Relaxed structures: P21/c NdS2(010) on P4/nmm NdSF(001)

1 cell of NdS2(010) on 4 of NdSF(001), with [100] along [100]; the film is strained by −2.2% and −2.9% in the plane and +2.3% along its normal. The learned potential PET-MAD placed the film on the substrate, for up to three pairs of terminations. DFT then relaxed up to 6 Å on each side of the interface, with the rest of the substrate held and the rest of the film rigid, and the same atoms of each slab alone.

The interface (24 F, 46 Nd and 68 S atoms), relaxed in r2SCAN+rVV10:
138
Lattice="7.8641 0 0 0 7.8641 0 0 0 57.6" pbc="T T F"
S 1.971 3.931 6.623
S 5.903 3.931 6.623
S 1.971 7.863 6.623
S 5.903 7.863 6.623
Nd 0.005 1.96 7.577
Nd 3.938 1.96 7.577
Nd 0.005 5.892 7.577
Nd 3.938 5.892 7.577
F 1.969 1.962 9.234
F 5.901 1.962 9.234
F 0.007 3.928 9.236
F 3.939 3.928 9.236
F 1.969 5.894 9.234
F 5.901 5.894 9.234
F 0.007 7.86 9.236
F 3.939 7.86 9.236
Nd 1.966 3.93 10.875
Nd 5.898 3.93 10.875
Nd 1.966 7.862 10.875
Nd 5.898 7.862 10.875
S 0 1.966 11.773
S 3.932 1.966 11.773
S 0 5.898 11.773
S 3.932 5.898 11.773
S 1.966 0 13.825
S 5.898 0 13.825
S 1.966 3.932 13.825
S 5.898 3.932 13.825
Nd 0 1.966 14.676
Nd 3.932 1.966 14.676
Nd 0 5.898 14.676
Nd 3.932 5.898 14.676
F 0 0 16.248
F 3.932 0 16.248
F 1.966 1.966 16.248
F 5.898 1.966 16.248
F 0 3.932 16.248
F 3.932 3.932 16.248
F 1.966 5.898 16.248
F 5.898 5.898 16.248
Nd 1.966 0 17.821
Nd 5.898 0 17.821
Nd 1.966 3.932 17.821
Nd 5.898 3.932 17.821
S 0 1.966 18.671
S 3.932 1.966 18.671
S 0 5.898 18.671
S 3.932 5.898 18.671
S 1.966 0 20.724
S 5.898 0 20.724
S 1.966 3.932 20.724
S 5.898 3.932 20.724
Nd 0.003 1.963 21.576
Nd 3.925 1.956 21.551
Nd 0.008 5.901 21.574
Nd 3.93 5.902 21.621
F 3.92 0.061 23.133
F 3.906 3.848 23.111
F 1.913 5.916 23.147
F 5.966 5.913 23.104
F 7.861 0.043 23.238
F 5.908 1.928 23.17
F 1.936 1.965 23.207
F 0.02 3.907 23.16
Nd 5.884 3.903 24.539
Nd 1.985 0.028 24.663
Nd 5.869 0.025 24.894
Nd 2.009 3.916 24.886
S 3.974 5.877 25.344
S 7.842 5.877 25.628
S 3.92 1.933 25.718
S 7.802 2.085 25.843
S 2.46 4.477 27.889
S 5.264 7.011 27.888
Nd 7.625 4.691 28.231
S 5.289 0.619 29.374
Nd 3.106 2.571 29.827
S 0.385 2.646 29.959
Nd 3.363 6.424 30.004
S 0.498 6.522 30.025
S 5.398 4.292 30.113
S 5.375 2.729 31.565
Nd 7.569 0.688 31.736
S 2.539 0.588 31.911
S 2.577 4.542 32.014
Nd 7.591 4.597 32.128
S 5.392 6.666 32.3
S 5.437 0.477 33.618
Nd 3.248 2.52 33.859
S 0.411 2.59 33.969
S 0.41 6.523 34.06
Nd 3.246 6.451 34.171
S 5.435 4.384 34.392
S 5.414 2.719 35.705
Nd 7.599 0.654 35.922
S 2.572 0.582 36.037
S 2.571 4.513 36.122
Nd 7.601 4.585 36.239
S 5.413 6.646 36.456
S 5.434 0.447 37.769
Nd 3.248 2.52 37.988
S 0.411 2.59 38.099
S 0.41 6.523 38.189
Nd 3.246 6.451 38.3
S 5.435 4.384 38.521
S 5.414 2.719 39.834
Nd 7.599 0.654 40.051
S 2.572 0.582 40.166
S 2.571 4.513 40.252
Nd 7.601 4.585 40.368
S 5.413 6.646 40.585
S 5.434 0.447 41.899
Nd 3.248 2.52 42.117
S 0.411 2.59 42.228
S 0.41 6.523 42.319
Nd 3.246 6.451 42.429
S 5.435 4.384 42.65
S 5.414 2.719 43.964
Nd 7.599 0.654 44.181
S 2.572 0.582 44.295
S 2.571 4.513 44.381
Nd 7.601 4.585 44.497
S 5.413 6.646 44.714
S 5.447 0.39 46.096
Nd 3.24 2.497 46.275
S 0.369 2.555 46.398
S 0.426 6.476 46.55
Nd 3.291 6.386 46.689
S 5.449 4.346 46.901
S 5.404 2.79 48.347
S 2.513 0.575 48.432
Nd 7.478 0.675 48.468
S 2.612 4.471 48.618
Nd 7.716 4.538 48.668
S 5.524 6.557 49.31
Nd 3.161 2.362 50.261
S 5.498 0.361 50.545
S 0.486 2.576 50.602

The strained slab of P21/c NdS2(010) alone (22 Nd and 44 S atoms), relaxed in r2SCAN+rVV10:
66
Lattice="7.8641 0 0 0 7.8641 0 0 0 36" pbc="T T F"
S 2.45 4.49 6.741
S 5.24 6.674 6.761
Nd 7.641 4.702 7.099
S 5.217 0.498 8.01
S 0.327 2.608 8.722
Nd 3.064 2.555 8.655
Nd 3.317 6.361 8.828
S 5.374 4.264 8.917
S 0.439 6.487 8.885
S 5.343 2.677 10.358
Nd 7.505 0.668 10.564
S 2.48 0.564 10.723
S 2.516 4.492 10.851
Nd 7.523 4.559 10.966
S 5.344 6.641 11.105
S 5.382 0.428 12.453
Nd 3.194 2.472 12.69
S 0.357 2.542 12.8
S 0.356 6.475 12.891
Nd 3.192 6.403 13.002
S 5.381 4.336 13.222
S 5.36 2.671 14.536
Nd 7.545 0.606 14.753
S 2.518 0.534 14.867
S 2.518 4.465 14.953
Nd 7.548 4.537 15.069
S 5.359 6.598 15.287
S 5.381 0.399 16.6
Nd 3.194 2.472 16.819
S 0.357 2.542 16.93
S 0.356 6.475 17.02
Nd 3.192 6.403 17.131
S 5.381 4.336 17.352
S 5.36 2.671 18.665
Nd 7.545 0.606 18.882
S 2.518 0.534 18.997
S 2.518 4.465 19.083
Nd 7.548 4.537 19.199
S 5.359 6.598 19.416
S 5.381 0.399 20.729
Nd 3.194 2.472 20.948
S 0.357 2.542 21.059
S 0.356 6.475 21.149
Nd 3.192 6.403 21.26
S 5.381 4.336 21.481
S 5.36 2.671 22.794
Nd 7.545 0.606 23.012
S 2.518 0.534 23.126
S 2.518 4.465 23.212
Nd 7.548 4.537 23.328
S 5.359 6.598 23.545
S 5.393 0.342 24.927
Nd 3.187 2.449 25.106
S 0.316 2.507 25.229
S 0.372 6.428 25.381
Nd 3.237 6.338 25.52
S 5.396 4.298 25.732
S 5.35 2.742 27.178
S 2.459 0.527 27.263
Nd 7.425 0.627 27.299
S 2.559 4.423 27.449
Nd 7.662 4.49 27.499
S 5.471 6.509 28.14
Nd 3.107 2.314 29.091
S 5.445 0.313 29.376
S 0.432 2.528 29.433

The interface (24 F, 46 Nd and 68 S atoms), relaxed in r2SCAN+rVV10:
138
Lattice="7.8641 0 0 0 7.8641 0 0 0 57.6" pbc="T T F"
S 1.971 3.931 6.514
S 5.903 3.931 6.514
S 1.971 7.863 6.514
S 5.903 7.863 6.514
Nd 0.005 1.96 7.468
Nd 3.938 1.96 7.468
Nd 0.005 5.892 7.468
Nd 3.938 5.892 7.468
F 1.969 1.962 9.125
F 5.901 1.962 9.125
F 0.007 3.928 9.127
F 3.939 3.928 9.127
F 1.969 5.894 9.125
F 5.901 5.894 9.125
F 0.007 7.86 9.127
F 3.939 7.86 9.127
Nd 1.966 3.93 10.766
Nd 5.898 3.93 10.766
Nd 1.966 7.862 10.766
Nd 5.898 7.862 10.766
S 0 1.966 11.664
S 3.932 1.966 11.664
S 0 5.898 11.664
S 3.932 5.898 11.664
S 1.966 0 13.716
S 5.898 0 13.716
S 1.966 3.932 13.716
S 5.898 3.932 13.716
Nd 0 1.966 14.567
Nd 3.932 1.966 14.567
Nd 0 5.898 14.567
Nd 3.932 5.898 14.567
F 0 0 16.139
F 3.932 0 16.139
F 1.966 1.966 16.139
F 5.898 1.966 16.139
F 0 3.932 16.139
F 3.932 3.932 16.139
F 1.966 5.898 16.139
F 5.898 5.898 16.139
Nd 1.966 0 17.712
Nd 5.898 0 17.712
Nd 1.966 3.932 17.712
Nd 5.898 3.932 17.712
S 0 1.966 18.562
S 3.932 1.966 18.562
S 0 5.898 18.562
S 3.932 5.898 18.562
S 1.966 0 20.615
S 5.898 0 20.615
S 1.966 3.932 20.615
S 5.898 3.932 20.615
Nd 3.937 1.98 21.475
Nd 7.855 1.968 21.473
Nd 3.935 5.882 21.478
Nd 7.862 5.889 21.47
F 1.983 1.969 23.029
F 5.87 1.968 23.034
F 1.984 5.887 23.03
F 7.861 7.847 22.959
F 3.92 3.937 23.076
F 7.857 3.937 23.066
F 5.881 5.885 23.076
F 3.933 7.858 23.061
Nd 5.917 0.004 24.545
Nd 1.953 0 24.568
Nd 1.926 3.904 24.607
Nd 5.956 3.935 24.778
S 7.844 1.839 25.402
S 0.06 6.018 25.502
S 3.934 2.002 25.612
S 3.871 5.896 25.59
S 6.402 4.134 27.688
S 1.39 2.908 27.852
Nd 3.771 4.244 28.006
S 1.353 4.355 29.379
Nd 6.949 6.112 29.692
S 4.246 6.357 29.738
S 1.281 0.119 29.824
S 4.333 2.313 29.925
Nd 7.166 2.364 29.947
S 1.303 6.517 31.37
Nd 3.581 4.397 31.703
S 6.403 4.321 31.794
S 6.369 0.405 31.882
Nd 3.524 0.459 31.878
S 1.351 2.526 32.171
S 1.392 4.21 33.488
Nd 7.073 6.249 33.717
S 4.236 6.319 33.828
S 4.235 2.388 33.918
Nd 7.07 2.316 34.029
S 1.395 0.249 34.25
S 1.374 6.448 35.563
Nd 3.559 4.383 35.78
S 6.397 4.311 35.895
S 6.396 0.378 35.981
Nd 3.562 0.45 36.097
S 1.373 2.511 36.314
S 1.395 4.176 37.627
Nd 7.073 6.249 37.847
S 4.235 2.388 38.047
S 4.236 6.319 37.957
Nd 7.07 2.316 38.158
S 1.395 0.249 38.379
S 1.374 6.448 39.693
Nd 3.559 4.383 39.91
S 6.397 4.311 40.024
S 6.396 0.378 40.11
Nd 3.562 0.45 40.226
S 1.373 2.511 40.443
S 1.395 4.176 41.757
Nd 7.073 6.249 41.976
S 4.236 6.319 42.086
S 4.235 2.388 42.177
Nd 7.07 2.316 42.287
S 1.395 0.249 42.508
S 1.374 6.448 43.822
Nd 3.559 4.383 44.039
S 6.396 0.378 44.239
S 6.397 4.311 44.153
Nd 3.562 0.45 44.355
S 1.373 2.511 44.573
S 1.403 4.139 45.938
Nd 7.087 6.233 46.257
S 4.235 6.282 46.271
Nd 7.05 2.286 46.438
S 4.195 2.363 46.351
S 1.427 0.206 46.768
Nd 3.443 4.33 48.249
S 6.287 4.361 48.344
S 1.406 6.58 48.273
S 6.42 0.377 48.527
Nd 3.669 0.541 48.499
S 1.348 2.433 48.895
Nd 6.795 2.488 50.284
S 1.342 4.021 50.272
S 4.187 2.346 50.556

The strained slab of P21/c NdS2(010) alone (22 Nd and 44 S atoms), relaxed in r2SCAN+rVV10:
66
Lattice="7.8641 0 0 0 7.8641 0 0 0 38.4" pbc="T T F"
S 6.376 4.223 7.876
S 1.347 2.654 8.081
Nd 3.766 4.125 8.196
S 1.317 4.222 9.488
Nd 6.883 6.027 9.889
S 4.161 6.249 9.891
S 1.24 0.046 10.037
S 4.294 2.242 10.061
Nd 7.13 2.305 10.11
S 1.25 6.403 11.554
Nd 3.5 4.317 11.878
S 6.327 4.234 11.982
S 6.292 0.332 12.056
Nd 3.449 0.371 12.053
S 1.289 2.444 12.34
S 1.322 4.115 13.674
Nd 6.999 6.165 13.896
S 4.162 6.234 14.007
S 4.161 2.303 14.097
Nd 6.996 2.231 14.208
S 1.321 0.165 14.429
S 1.3 6.364 15.742
Nd 3.486 4.298 15.96
S 6.323 4.226 16.074
S 6.322 0.293 16.16
Nd 3.488 0.366 16.276
S 1.3 2.426 16.493
S 1.321 4.091 17.807
Nd 6.999 6.165 18.026
S 4.162 6.234 18.136
S 4.161 2.303 18.227
Nd 6.996 2.231 18.337
S 1.321 0.165 18.558
S 1.3 6.364 19.872
Nd 3.486 4.298 20.089
S 6.323 4.226 20.203
S 6.322 0.293 20.289
Nd 3.488 0.366 20.405
S 1.3 2.426 20.622
S 1.321 4.091 21.936
Nd 6.999 6.165 22.155
S 4.162 6.234 22.265
S 4.161 2.303 22.356
Nd 6.996 2.231 22.466
S 1.321 0.165 22.687
S 1.3 6.364 24.001
Nd 3.486 4.298 24.218
S 6.323 4.226 24.332
S 6.322 0.293 24.418
Nd 3.488 0.366 24.534
S 1.3 2.426 24.752
S 1.33 4.055 26.117
Nd 7.013 6.149 26.436
S 4.162 6.198 26.45
S 4.121 2.278 26.53
Nd 6.976 2.201 26.618
S 1.353 0.121 26.947
Nd 3.369 4.245 28.428
S 6.213 4.277 28.524
S 1.332 6.495 28.452
S 6.346 0.293 28.706
Nd 3.595 0.456 28.678
S 1.274 2.348 29.075
Nd 6.721 2.404 30.463
S 1.268 3.937 30.451
S 4.113 2.261 30.735
